Relaxed structures from a DFT study of Sb on Mo's site in free-standing monolayer 2H-MoSe2

They can include metastable forms and reference structures, such as a clean host or a free molecule. Learned potentials proposed many of the starting structures, and made any amorphous part.

A slab (Mo35SbSe72, charge +2, net moment 1 μB), relaxed in HSE06:
108
Lattice="19.6876 0 0 -9.8438 17.05 0 0 0 19" pbc="T T F"
Se 6.579 1.899 7.847
Se 9.844 1.898 7.841
Se 13.108 1.899 7.847
Se 4.935 4.749 7.846
Se 8.207 4.737 7.847
Se 11.479 4.737 7.847
Se 14.752 4.749 7.846
Se -1.662 4.82 7.814
Se 1.662 4.819 7.814
Se -3.289 7.596 7.844
Se 3.29 7.595 7.844
Se 6.567 7.574 7.842
Se 9.844 7.571 7.847
Se 13.121 7.574 7.842
Se -4.909 10.402 7.844
Se -1.636 10.421 7.842
Se 1.637 10.422 7.842
Se 4.91 10.402 7.844
Se 8.199 10.399 7.847
Se 11.49 10.399 7.847
Se -6.499 13.198 7.813
Se 6.5 13.199 7.812
Se 0.001 13.256 7.842
Se -4.841 16.077 7.812
Se -1.621 16.101 7.844
Se 1.622 16.101 7.845
Se 4.841 16.078 7.813
Se 3.298 1.901 7.865
Se 16.388 1.903 7.864
Se -0.001 2.084 7.854
Se 0 7.602 7.851
Se -3.261 13.248 7.853
Se 3.262 13.249 7.852
Se 9.845 13.24 7.866
Se -8.04 16.004 7.853
Se 8.042 16.006 7.853
Sb 0.003 0.001 9.499
Mo 9.844 0.008 9.5
Mo 8.213 2.841 9.5
Mo 11.474 2.841 9.5
Mo 4.947 2.857 9.5
Mo 14.74 2.858 9.5
Mo -1.702 2.993 9.5
Mo 1.701 2.993 9.5
Mo -3.288 5.709 9.5
Mo 0 5.704 9.5
Mo 3.287 5.709 9.5
Mo 6.567 5.689 9.5
Mo 9.843 5.682 9.5
Mo 13.119 5.69 9.5
Mo -1.646 8.537 9.5
Mo 1.646 8.537 9.5
Mo 4.929 8.52 9.5
Mo 8.199 8.514 9.5
Mo 11.488 8.514 9.5
Mo 14.759 8.52 9.5
Mo -6.541 11.346 9.5
Mo 6.542 11.347 9.5
Mo 9.844 11.335 9.5
Mo -3.273 11.354 9.5
Mo 0 11.367 9.5
Mo 3.274 11.354 9.5
Mo -8.098 14.074 9.5
Mo 8.1 14.075 9.499
Mo -4.907 14.197 9.5
Mo -1.626 14.206 9.5
Mo 1.627 14.207 9.5
Mo 4.908 14.198 9.5
Mo -6.398 17.026 9.5
Mo -3.258 17.04 9.5
Mo 3.258 17.041 9.5
Mo 6.399 17.029 9.499
Se 3.298 1.901 11.134
Se 16.388 1.902 11.135
Se -0.001 2.083 11.145
Se 0 7.601 11.149
Se -3.261 13.248 11.148
Se 3.262 13.249 11.148
Se 9.844 13.24 11.133
Se -8.041 16.004 11.147
Se 8.043 16.007 11.145
Se 6.579 1.899 11.153
Se 9.844 1.898 11.159
Se 13.108 1.899 11.153
Se 4.935 4.749 11.154
Se 8.207 4.737 11.153
Se 11.479 4.737 11.153
Se 14.752 4.749 11.154
Se -1.662 4.819 11.186
Se 1.661 4.819 11.186
Se -3.289 7.595 11.156
Se 3.29 7.595 11.156
Se 6.567 7.574 11.158
Se 9.844 7.571 11.153
Se 13.121 7.574 11.158
Se -4.909 10.402 11.156
Se -1.636 10.421 11.158
Se 1.637 10.421 11.158
Se 4.91 10.402 11.156
Se 8.199 10.399 11.153
Se 11.49 10.399 11.153
Se -6.499 13.198 11.188
Se 6.501 13.199 11.187
Se 0.001 13.256 11.158
Se -4.841 16.077 11.188
Se -1.621 16.101 11.156
Se 1.622 16.101 11.156
Se 4.842 16.078 11.187

A slab (Mo35SbSe72, charge +1, net moment 2 μB), relaxed in HSE06:
108
Lattice="19.6876 0 0 -9.8438 17.05 0 0 0 19" pbc="T T F"
Se 9.847 1.898 7.846
Se 13.11 1.895 7.847
Se 8.212 4.741 7.847
Se 11.484 4.739 7.849
Se 14.758 4.741 7.849
Se -1.653 4.811 7.813
Se 1.671 4.814 7.83
Se -3.288 7.591 7.847
Se 3.287 7.601 7.84
Se 6.567 7.578 7.846
Se 9.846 7.576 7.849
Se 13.122 7.576 7.844
Se -4.914 10.406 7.847
Se -1.641 10.419 7.842
Se 1.629 10.418 7.843
Se 4.902 10.399 7.844
Se 8.196 10.406 7.848
Se 11.485 10.41 7.849
Se -6.504 13.213 7.813
Se 3.247 13.241 7.849
Se 6.482 13.19 7.816
Se -0.006 13.251 7.843
Se 8 15.985 7.848
Se -4.839 16.09 7.829
Se -1.617 16.096 7.84
Se 1.613 16.095 7.843
Se 4.82 16.068 7.816
Se 3.322 1.918 7.86
Se 6.589 1.899 7.851
Se 16.402 1.892 7.872
Se 0.023 2.066 7.86
Se 4.939 4.757 7.852
Se 0 7.598 7.853
Se -3.264 13.251 7.852
Se 9.84 13.259 7.873
Se -8.043 16.037 7.86
Mo 3.426 0.008 9.5
Mo 9.842 0.001 9.5
Mo 8.219 2.85 9.5
Mo 11.482 2.842 9.5
Mo 14.745 2.847 9.5
Mo 4.952 2.859 9.5
Mo -1.682 2.989 9.5
Mo 1.72 2.963 9.5
Mo -3.281 5.702 9.5
Mo -0.001 5.704 9.5
Mo 3.294 5.73 9.5
Mo 6.577 5.693 9.5
Mo 9.847 5.685 9.5
Mo 13.124 5.69 9.5
Mo -1.646 8.536 9.5
Mo 1.646 8.536 9.5
Mo 4.922 8.523 9.5
Mo 8.202 8.523 9.5
Mo 11.49 8.521 9.5
Mo 14.759 8.521 9.5
Mo 6.532 11.339 9.5
Mo 9.839 11.346 9.5
Mo -6.546 11.357 9.5
Mo -3.274 11.356 9.5
Mo -0.007 11.362 9.5
Mo 3.265 11.352 9.5
Mo -8.096 14.099 9.5
Mo 8.075 14.076 9.5
Mo -4.904 14.197 9.5
Mo -1.628 14.207 9.5
Mo 1.62 14.201 9.5
Mo 4.882 14.185 9.5
Mo -3.234 17.037 9.5
Mo 3.242 17.037 9.5
Mo 6.384 17.005 9.5
Sb 9.834 17.044 9.5
Se 3.322 1.918 11.14
Se 6.589 1.898 11.149
Se 16.402 1.892 11.127
Se 0.022 2.065 11.14
Se 4.939 4.757 11.149
Se 0 7.597 11.148
Se -3.264 13.251 11.148
Se 9.84 13.259 11.127
Se -8.044 16.037 11.14
Se 9.847 1.898 11.154
Se 13.111 1.895 11.152
Se 8.213 4.741 11.154
Se 11.484 4.738 11.151
Se 14.758 4.741 11.151
Se -1.653 4.811 11.187
Se 1.671 4.814 11.171
Se -3.288 7.591 11.153
Se 3.287 7.601 11.161
Se 6.568 7.578 11.154
Se 9.846 7.576 11.151
Se 13.122 7.576 11.156
Se -4.914 10.406 11.153
Se -1.641 10.419 11.158
Se 1.629 10.418 11.157
Se 4.902 10.4 11.157
Se 8.197 10.407 11.153
Se 11.485 10.411 11.151
Se -6.504 13.213 11.187
Se 3.247 13.241 11.152
Se 6.482 13.19 11.184
Se -0.006 13.252 11.157
Se 8 15.985 11.152
Se -4.839 16.09 11.171
Se -1.617 16.096 11.161
Se 1.614 16.095 11.157
Se 4.82 16.069 11.184

A slab (Mo35SbSe72, charge +1), relaxed in HSE06:
108
Lattice="19.6876 0 0 -9.8438 17.05 0 0 0 19" pbc="T T F"
Se 6.579 1.897 7.848
Se 9.845 1.899 7.846
Se 13.111 1.897 7.848
Se 8.207 4.74 7.849
Se 11.483 4.74 7.849
Se -1.655 4.841 7.808
Se 1.658 4.841 7.808
Se -3.29 7.602 7.844
Se 3.292 7.602 7.844
Se 6.568 7.576 7.845
Se 9.845 7.573 7.846
Se 13.122 7.577 7.845
Se -4.909 10.407 7.841
Se -1.636 10.423 7.842
Se 1.638 10.423 7.842
Se 4.911 10.407 7.841
Se -6.519 13.213 7.838
Se -3.256 13.242 7.848
Se 3.258 13.242 7.848
Se 6.521 13.213 7.838
Se 9.845 13.223 7.847
Se 0.001 13.251 7.841
Se -8.001 16.025 7.845
Se 8.003 16.025 7.845
Se -4.808 16.069 7.817
Se -1.612 16.094 7.843
Se 1.614 16.094 7.843
Se 4.811 16.069 7.817
Se 3.272 1.899 7.883
Se 16.418 1.9 7.883
Se 0.002 2.094 7.877
Se 4.931 4.742 7.852
Se 14.759 4.742 7.852
Se 0.001 7.612 7.851
Se 8.197 10.402 7.85
Se 11.493 10.402 7.851
Mo 9.845 0.002 9.5
Mo 4.941 2.845 9.5
Mo 8.21 2.844 9.5
Mo 11.48 2.844 9.5
Mo 14.749 2.845 9.5
Mo -1.679 3.033 9.5
Mo 1.682 3.033 9.5
Mo -3.282 5.718 9.5
Mo 0.001 5.717 9.5
Mo 3.284 5.718 9.5
Mo 6.566 5.69 9.5
Mo 9.845 5.684 9.5
Mo 13.124 5.69 9.5
Mo -1.647 8.543 9.5
Mo 1.649 8.543 9.5
Mo 4.928 8.527 9.5
Mo 8.204 8.514 9.5
Mo 11.486 8.514 9.5
Mo 14.761 8.527 9.5
Mo -6.534 11.341 9.5
Mo 6.536 11.341 9.5
Mo 9.845 11.343 9.5
Mo -3.271 11.354 9.5
Mo 0.001 11.365 9.5
Mo 3.273 11.354 9.5
Mo 8.168 14.098 9.5
Mo 11.522 14.098 9.5
Mo -4.881 14.197 9.5
Mo -1.623 14.2 9.5
Mo 1.625 14.2 9.5
Mo 4.884 14.196 9.5
Sb 9.846 16.93 9.502
Mo -6.391 16.984 9.5
Mo -3.237 17.04 9.5
Mo 3.239 17.04 9.5
Mo 6.394 16.984 9.5
Se 3.272 1.899 11.117
Se 16.418 1.9 11.117
Se 0.001 2.095 11.124
Se 4.931 4.742 11.148
Se 14.759 4.742 11.147
Se 0.001 7.612 11.149
Se 8.197 10.402 11.15
Se 11.493 10.402 11.149
Se 6.579 1.897 11.152
Se 9.845 1.899 11.154
Se 13.111 1.897 11.152
Se 8.207 4.74 11.151
Se 11.483 4.74 11.151
Se -1.656 4.841 11.192
Se 1.658 4.842 11.192
Se -3.29 7.602 11.155
Se 3.292 7.602 11.155
Se 6.568 7.576 11.155
Se 9.845 7.573 11.153
Se 13.122 7.577 11.155
Se -4.909 10.407 11.159
Se -1.636 10.423 11.158
Se 1.638 10.423 11.158
Se 4.911 10.407 11.159
Se -6.519 13.213 11.162
Se -3.256 13.242 11.152
Se 3.258 13.242 11.152
Se 6.521 13.213 11.162
Se 9.845 13.223 11.154
Se 0.001 13.251 11.158
Se -8 16.025 11.156
Se 8.003 16.025 11.156
Se -4.808 16.069 11.183
Se -1.612 16.094 11.157
Se 1.614 16.094 11.157
Se 4.811 16.069 11.183

A slab (Mo35SbSe72, charge +1, net moment 4 μB), relaxed in HSE06:
108
Lattice="19.6876 0 0 -9.8438 17.05 0 0 0 19" pbc="T T F"
Se 6.575 1.898 7.847
Se 9.845 1.898 7.844
Se 13.114 1.898 7.847
Se 0.001 2.104 7.795
Se 4.932 4.745 7.847
Se 8.207 4.738 7.848
Se 11.482 4.738 7.848
Se 14.758 4.744 7.847
Se -1.656 4.811 7.823
Se 1.658 4.81 7.823
Se -3.287 7.594 7.845
Se 0.001 7.604 7.848
Se 3.289 7.594 7.845
Se 6.567 7.576 7.844
Se 9.845 7.574 7.848
Se 13.123 7.576 7.844
Se -4.911 10.406 7.845
Se -1.636 10.422 7.843
Se 1.638 10.422 7.843
Se 4.912 10.406 7.845
Se 8.201 10.407 7.847
Se 11.488 10.408 7.847
Se -6.506 13.211 7.823
Se -3.258 13.248 7.848
Se 3.26 13.248 7.848
Se 6.507 13.21 7.823
Se 0.001 13.257 7.843
Se -8.022 15.999 7.795
Se 8.022 15.997 7.795
Se -4.849 16.08 7.823
Se -1.623 16.1 7.845
Se 1.624 16.1 7.845
Se 4.85 16.079 7.823
Se 3.286 1.897 7.867
Se 16.404 1.896 7.868
Se 9.844 13.257 7.868
Sb 0 0 9.501
Mo 9.844 0.005 9.499
Mo 8.21 2.842 9.499
Mo 11.479 2.842 9.499
Mo 4.942 2.853 9.499
Mo 14.747 2.853 9.5
Mo -1.683 2.975 9.5
Mo 1.686 2.974 9.5
Mo -3.287 5.709 9.499
Mo 0.001 5.713 9.5
Mo 3.289 5.709 9.499
Mo 6.567 5.689 9.499
Mo 9.845 5.683 9.499
Mo 13.123 5.689 9.499
Mo -1.643 8.537 9.499
Mo 1.645 8.537 9.499
Mo 4.927 8.522 9.499
Mo 8.201 8.519 9.499
Mo 11.488 8.519 9.499
Mo 14.762 8.523 9.499
Mo -6.544 11.348 9.499
Mo 6.545 11.348 9.499
Mo 9.844 11.344 9.5
Mo -3.272 11.357 9.499
Mo 0.001 11.367 9.499
Mo 3.274 11.357 9.499
Mo -8.109 14.104 9.5
Mo 8.11 14.104 9.5
Mo -4.895 14.194 9.499
Mo -1.627 14.206 9.499
Mo 1.629 14.205 9.499
Mo 4.897 14.193 9.5
Mo -6.425 17.022 9.5
Mo -3.255 17.044 9.499
Mo 3.256 17.043 9.5
Mo 6.426 17.021 9.5
Se 3.286 1.897 11.132
Se 16.404 1.896 11.131
Se 9.844 13.257 11.132
Se 6.575 1.898 11.152
Se 9.845 1.898 11.154
Se 13.114 1.898 11.152
Se 0.001 2.105 11.205
Se 4.932 4.745 11.152
Se 8.207 4.738 11.151
Se 11.482 4.738 11.151
Se 14.758 4.744 11.152
Se -1.656 4.811 11.176
Se 1.658 4.81 11.176
Se -3.287 7.594 11.154
Se 0.001 7.604 11.151
Se 3.289 7.594 11.154
Se 6.567 7.576 11.154
Se 9.845 7.574 11.151
Se 13.123 7.576 11.154
Se -4.91 10.406 11.154
Se -1.636 10.422 11.155
Se 1.638 10.422 11.155
Se 4.912 10.406 11.154
Se 8.201 10.407 11.152
Se 11.488 10.407 11.152
Se -6.506 13.21 11.176
Se -3.258 13.248 11.151
Se 3.259 13.248 11.151
Se 6.507 13.21 11.176
Se 0.001 13.257 11.155
Se -8.021 15.999 11.205
Se 8.022 15.997 11.205
Se -4.849 16.08 11.176
Se -1.623 16.1 11.154
Se 1.624 16.1 11.154
Se 4.85 16.079 11.176

A slab (Mo35SbSe72, charge +1), relaxed in HSE06:
108
Lattice="19.6876 0 0 -9.8438 17.05 0 0 0 19" pbc="T T F"
Se 9.845 1.898 7.845
Se 13.11 1.895 7.849
Se 8.21 4.74 7.846
Se 11.483 4.738 7.849
Se 14.757 4.743 7.849
Se -1.655 4.814 7.814
Se 1.669 4.814 7.829
Se -3.288 7.593 7.846
Se 3.287 7.601 7.84
Se 6.566 7.577 7.845
Se 9.845 7.575 7.849
Se 13.122 7.576 7.844
Se -4.913 10.406 7.846
Se -1.64 10.42 7.842
Se 1.631 10.419 7.843
Se 4.903 10.4 7.843
Se 8.197 10.406 7.848
Se 11.486 10.408 7.849
Se -6.503 13.21 7.815
Se 3.249 13.242 7.849
Se 6.483 13.191 7.815
Se -0.005 13.252 7.843
Se -4.841 16.087 7.829
Se -1.618 16.096 7.84
Se 1.614 16.096 7.843
Se 4.821 16.069 7.815
Se 3.319 1.916 7.86
Se 6.587 1.897 7.851
Se 16.4 1.89 7.872
Se 0.017 2.067 7.86
Se 4.937 4.755 7.851
Se 0.001 7.599 7.851
Se -3.263 13.25 7.852
Se 9.837 13.257 7.873
Se -8.046 16.03 7.862
Se 8.006 15.989 7.851
Sb 0.002 0.002 9.501
Mo 3.425 0.005 9.501
Mo 9.842 0.001 9.5
Mo 8.217 2.848 9.5
Mo 11.48 2.841 9.5
Mo 14.746 2.849 9.5
Mo 4.95 2.858 9.5
Mo -1.683 2.99 9.5
Mo 1.717 2.964 9.5
Mo -3.284 5.705 9.5
Mo -0.003 5.707 9.5
Mo 3.292 5.729 9.5
Mo 6.575 5.692 9.5
Mo 9.846 5.684 9.5
Mo 13.123 5.689 9.5
Mo -1.645 8.537 9.499
Mo 1.646 8.537 9.5
Mo 4.922 8.523 9.5
Mo 8.201 8.521 9.5
Mo 11.488 8.52 9.5
Mo 14.76 8.521 9.499
Mo 6.532 11.341 9.5
Mo 9.84 11.345 9.5
Mo -6.545 11.353 9.5
Mo -3.273 11.356 9.5
Mo -0.005 11.363 9.5
Mo 3.266 11.352 9.5
Mo -8.096 14.097 9.501
Mo 8.076 14.074 9.5
Mo -4.903 14.194 9.5
Mo -1.627 14.206 9.5
Mo 1.62 14.202 9.5
Mo 4.886 14.188 9.5
Mo -3.236 17.036 9.5
Mo 3.243 17.036 9.5
Mo 6.383 17.007 9.5
Se 3.319 1.917 11.14
Se 6.587 1.897 11.149
Se 16.4 1.89 11.127
Se 0.017 2.068 11.141
Se 4.937 4.755 11.149
Se 0 7.6 11.148
Se -3.262 13.25 11.148
Se 9.837 13.256 11.128
Se -8.045 16.03 11.14
Se 8.006 15.988 11.149
Se 9.846 1.898 11.154
Se 13.11 1.895 11.151
Se 8.211 4.74 11.153
Se 11.483 4.738 11.151
Se 14.757 4.743 11.151
Se -1.656 4.815 11.186
Se 1.668 4.815 11.171
Se -3.289 7.593 11.153
Se 3.287 7.601 11.16
Se 6.566 7.577 11.154
Se 9.845 7.575 11.151
Se 13.122 7.576 11.155
Se -4.912 10.405 11.153
Se -1.64 10.419 11.157
Se 1.631 10.419 11.157
Se 4.903 10.4 11.157
Se 8.196 10.405 11.152
Se 11.486 10.408 11.151
Se -6.502 13.209 11.186
Se 3.249 13.242 11.15
Se 6.483 13.191 11.185
Se -0.005 13.252 11.157
Se -4.84 16.087 11.172
Se -1.618 16.096 11.16
Se 1.614 16.096 11.157
Se 4.822 16.069 11.185

A slab (Mo35SbSe72, net moment 1 μB), relaxed in HSE06:
108
Lattice="19.6876 0 0 -9.8438 17.05 0 0 0 19" pbc="T T F"
Se 9.843 1.898 7.848
Se 8.206 4.741 7.849
Se 11.479 4.741 7.849
Se -1.663 4.808 7.829
Se 1.661 4.807 7.829
Se -3.286 7.598 7.842
Se 3.284 7.598 7.842
Se 6.564 7.58 7.847
Se 13.121 7.58 7.847
Se -4.904 10.403 7.845
Se -1.635 10.419 7.843
Se 1.632 10.419 7.843
Se 4.902 10.403 7.846
Se -6.481 13.197 7.811
Se -3.251 13.246 7.849
Se 3.249 13.246 7.849
Se 6.479 13.197 7.812
Se -0.001 13.251 7.844
Se -4.834 16.082 7.83
Se -1.615 16.095 7.84
Se 1.613 16.095 7.84
Se 4.831 16.081 7.83
Se 3.307 1.908 7.863
Se 6.581 1.896 7.852
Se 13.104 1.896 7.853
Se 16.378 1.908 7.863
Se -0.002 2.052 7.865
Se 4.931 4.752 7.853
Se 14.755 4.752 7.853
Se -0.001 7.597 7.852
Se 9.842 7.58 7.851
Se 8.198 10.416 7.851
Se 11.487 10.416 7.851
Se 9.842 13.279 7.886
Se -8.02 16.005 7.858
Se 8.019 16.007 7.859
Sb 0.002 0.001 9.5
Mo 3.436 -0.002 9.5
Mo 8.211 2.848 9.5
Mo 11.474 2.848 9.5
Mo 4.942 2.854 9.5
Mo 14.743 2.854 9.5
Mo -1.704 2.959 9.5
Mo 1.701 2.958 9.5
Mo -3.289 5.725 9.5
Mo -0.001 5.709 9.5
Mo 3.286 5.724 9.5
Mo 6.57 5.693 9.5
Mo 9.843 5.688 9.5
Mo 13.115 5.693 9.5
Mo -4.921 8.524 9.5
Mo -1.646 8.538 9.5
Mo 1.643 8.538 9.5
Mo 4.919 8.524 9.5
Mo 8.199 8.527 9.5
Mo 11.486 8.527 9.5
Mo -6.533 11.346 9.5
Mo 6.531 11.347 9.5
Mo -3.266 11.355 9.5
Mo -0.001 11.363 9.5
Mo 3.264 11.355 9.5
Mo 9.842 11.355 9.5
Mo -8.058 14.093 9.5
Mo 8.056 14.094 9.5
Mo -4.887 14.185 9.5
Mo -1.623 14.205 9.5
Mo 1.62 14.205 9.5
Mo 4.884 14.185 9.5
Mo -3.233 17.034 9.5
Mo -0.001 17.048 9.5
Mo 3.23 17.034 9.5
Mo 6.406 17.048 9.5
Se 3.307 1.908 11.137
Se 6.581 1.896 11.147
Se 13.104 1.896 11.147
Se 16.378 1.909 11.137
Se -0.002 2.052 11.135
Se 4.931 4.752 11.147
Se 14.755 4.752 11.147
Se -0.001 7.597 11.148
Se 9.842 7.58 11.149
Se 8.198 10.416 11.149
Se 11.487 10.416 11.149
Se 9.843 13.279 11.115
Se -8.02 16.005 11.142
Se 8.019 16.006 11.141
Se 9.843 1.898 11.151
Se 8.206 4.741 11.151
Se 11.479 4.741 11.151
Se -1.663 4.808 11.171
Se 1.661 4.807 11.171
Se -3.286 7.598 11.158
Se 3.284 7.598 11.158
Se 6.564 7.58 11.152
Se 13.121 7.58 11.152
Se -4.904 10.403 11.154
Se -1.635 10.419 11.157
Se 1.632 10.419 11.157
Se 4.902 10.403 11.154
Se -6.481 13.196 11.188
Se -3.251 13.246 11.15
Se 3.249 13.246 11.15
Se 6.479 13.197 11.189
Se -0.001 13.251 11.156
Se -4.833 16.082 11.17
Se -1.615 16.095 11.16
Se 1.613 16.095 11.16
Se 4.831 16.081 11.17

A slab (Mo35SbSe72, charge -1), relaxed in r2SCAN+rVV10:
108
Lattice="19.822 0 0 -9.911 17.1663 0 0 0 19" pbc="T T F"
Se 6.616 1.904 7.846
Se 9.909 1.906 7.842
Se 13.201 1.904 7.846
Se 1.668 4.849 7.822
Se 4.957 4.777 7.846
Se 8.258 4.768 7.842
Se 11.559 4.768 7.842
Se 14.861 4.778 7.846
Se -1.673 4.852 7.821
Se 6.605 7.628 7.842
Se 9.909 7.627 7.842
Se 13.212 7.628 7.841
Se -3.309 7.654 7.833
Se -0.002 7.658 7.841
Se 3.304 7.653 7.834
Se -4.938 10.475 7.834
Se -1.647 10.494 7.834
Se 1.643 10.494 7.835
Se 4.934 10.475 7.834
Se 8.25 10.481 7.847
Se 11.568 10.481 7.847
Se -6.548 13.292 7.824
Se -3.28 13.335 7.842
Se -0.002 13.342 7.835
Se 3.276 13.335 7.842
Se 6.545 13.294 7.824
Se -4.874 16.185 7.823
Se -1.631 16.201 7.835
Se 1.626 16.201 7.834
Se 4.868 16.185 7.822
Se 3.31 1.91 7.863
Se 16.508 1.91 7.864
Se -0.005 2.087 7.858
Se 9.909 13.339 7.862
Se -8.093 16.116 7.851
Se 8.093 16.121 7.855
Mo 4.965 2.866 9.5
Mo 8.263 2.861 9.499
Mo 11.555 2.861 9.499
Mo 14.853 2.867 9.499
Mo -1.707 2.997 9.5
Mo 1.703 2.993 9.501
Mo 6.609 5.725 9.498
Mo 9.909 5.721 9.498
Mo 13.209 5.725 9.498
Mo -3.311 5.769 9.498
Mo -0.002 5.763 9.499
Mo 3.306 5.768 9.499
Mo -4.953 8.585 9.498
Mo -1.657 8.601 9.498
Mo 1.653 8.601 9.498
Mo 4.949 8.585 9.498
Mo 8.255 8.576 9.499
Mo 11.563 8.576 9.499
Mo -6.571 11.415 9.5
Mo -3.291 11.431 9.499
Mo -0.002 11.443 9.498
Mo 3.287 11.431 9.499
Mo 6.567 11.416 9.5
Mo 9.909 11.429 9.501
Mo -8.175 14.187 9.502
Mo 8.172 14.189 9.502
Mo -4.922 14.283 9.501
Mo -1.636 14.297 9.499
Mo 1.632 14.297 9.499
Mo 4.917 14.284 9.5
Mo -6.463 17.144 9.502
Mo -3.262 17.145 9.5
Mo 3.256 17.145 9.5
Mo 6.458 17.142 9.501
Sb 9.92 17.147 9.502
Mo -0.002 17.16 9.499
Se 3.311 1.912 11.139
Se 16.507 1.912 11.137
Se -0.005 2.089 11.144
Se 9.909 13.337 11.143
Se 8.092 16.122 11.149
Se 6.617 1.904 11.153
Se 9.909 1.906 11.156
Se 13.201 1.904 11.152
Se 4.957 4.778 11.152
Se 8.258 4.768 11.155
Se 11.559 4.768 11.155
Se 14.86 4.779 11.152
Se -1.674 4.854 11.177
Se 1.668 4.851 11.177
Se 6.605 7.628 11.156
Se 9.909 7.626 11.155
Se 13.213 7.628 11.155
Se -3.309 7.654 11.163
Se -0.002 7.659 11.155
Se 3.304 7.653 11.163
Se -4.937 10.474 11.164
Se -1.646 10.493 11.162
Se 1.643 10.493 11.162
Se 4.934 10.475 11.164
Se 8.249 10.48 11.153
Se 11.569 10.479 11.153
Se -6.547 13.291 11.179
Se -3.279 13.334 11.157
Se -0.002 13.342 11.162
Se 3.275 13.335 11.156
Se 6.544 13.293 11.178
Se -8.092 16.116 11.155
Se -4.872 16.185 11.179
Se -1.63 16.201 11.164
Se 1.625 16.201 11.164
Se 4.867 16.186 11.179

A slab (Mo35SbSe72, charge -1, net moment 2 μB), relaxed in r2SCAN+rVV10:
108
Lattice="19.822 0 0 -9.911 17.1663 0 0 0 19" pbc="T T F"
Se 6.621 1.905 7.844
Se 9.917 1.907 7.842
Se 13.217 1.904 7.845
Se 0.004 2.114 7.806
Se 4.961 4.774 7.846
Se 8.265 4.768 7.842
Se 11.569 4.767 7.844
Se 14.872 4.769 7.845
Se -1.659 4.859 7.815
Se 1.669 4.851 7.821
Se 6.611 7.627 7.842
Se 9.915 7.626 7.842
Se 13.218 7.627 7.842
Se -3.305 7.653 7.837
Se 0.004 7.666 7.838
Se 3.311 7.653 7.835
Se -4.94 10.482 7.835
Se -1.645 10.496 7.835
Se 1.648 10.495 7.836
Se 4.942 10.478 7.834
Se 8.256 10.481 7.845
Se 11.572 10.482 7.845
Se -6.564 13.312 7.832
Se -3.279 13.336 7.839
Se 0.001 13.343 7.835
Se 3.278 13.331 7.837
Se 6.561 13.304 7.833
Se 9.912 13.338 7.85
Se -8.078 16.134 7.801
Se 8.059 16.108 7.784
Se -4.869 16.186 7.822
Se -1.626 16.202 7.834
Se 1.633 16.202 7.837
Se 4.868 16.174 7.817
Se 3.303 1.906 7.867
Se 16.547 1.893 7.878
Mo 4.97 2.863 9.499
Mo 8.269 2.861 9.499
Mo 11.567 2.858 9.499
Mo 14.867 2.861 9.5
Mo -1.665 3.019 9.5
Mo 1.698 2.999 9.499
Mo 6.614 5.724 9.499
Mo 9.916 5.72 9.499
Mo 13.22 5.722 9.499
Mo -3.304 5.761 9.499
Mo 0.002 5.773 9.499
Mo 3.312 5.765 9.499
Mo -4.952 8.588 9.499
Mo -1.651 8.603 9.499
Mo 1.658 8.602 9.499
Mo 4.956 8.586 9.499
Mo 8.263 8.575 9.499
Mo 11.568 8.575 9.499
Mo -6.576 11.422 9.499
Mo -3.29 11.435 9.498
Mo 0.001 11.444 9.499
Mo 3.294 11.432 9.499
Mo 6.578 11.416 9.499
Mo 9.914 11.43 9.499
Mo -8.207 14.217 9.499
Mo 8.206 14.203 9.5
Mo -4.916 14.288 9.498
Mo -1.634 14.297 9.498
Mo 1.638 14.295 9.499
Mo 4.913 14.281 9.5
Mo -6.473 17.125 9.499
Mo 3.269 17.149 9.499
Mo 6.465 17.096 9.5
Sb 9.894 17.104 9.5
Mo -3.257 17.15 9.498
Mo 0.004 17.162 9.499
Se 3.304 1.906 11.131
Se 16.547 1.893 11.121
Se 9.913 13.337 11.149
Se 6.621 1.905 11.153
Se 9.917 1.907 11.156
Se 13.217 1.904 11.154
Se 0.005 2.115 11.193
Se 4.961 4.774 11.152
Se 8.265 4.768 11.155
Se 11.568 4.767 11.154
Se 14.872 4.769 11.153
Se -1.659 4.86 11.183
Se 1.669 4.852 11.177
Se 6.611 7.627 11.155
Se 9.915 7.625 11.156
Se 13.218 7.627 11.156
Se -3.305 7.653 11.16
Se 0.004 7.667 11.16
Se 3.311 7.653 11.162
Se -4.939 10.482 11.162
Se -1.645 10.496 11.162
Se 1.648 10.495 11.161
Se 4.942 10.478 11.164
Se 8.256 10.48 11.153
Se 11.572 10.482 11.153
Se -6.563 13.312 11.166
Se -3.279 13.336 11.158
Se 0.001 13.343 11.162
Se 3.277 13.33 11.161
Se 6.561 13.303 11.166
Se -8.077 16.134 11.198
Se 8.059 16.108 11.216
Se -4.869 16.186 11.175
Se -1.626 16.202 11.163
Se 1.633 16.201 11.161
Se 4.867 16.174 11.182
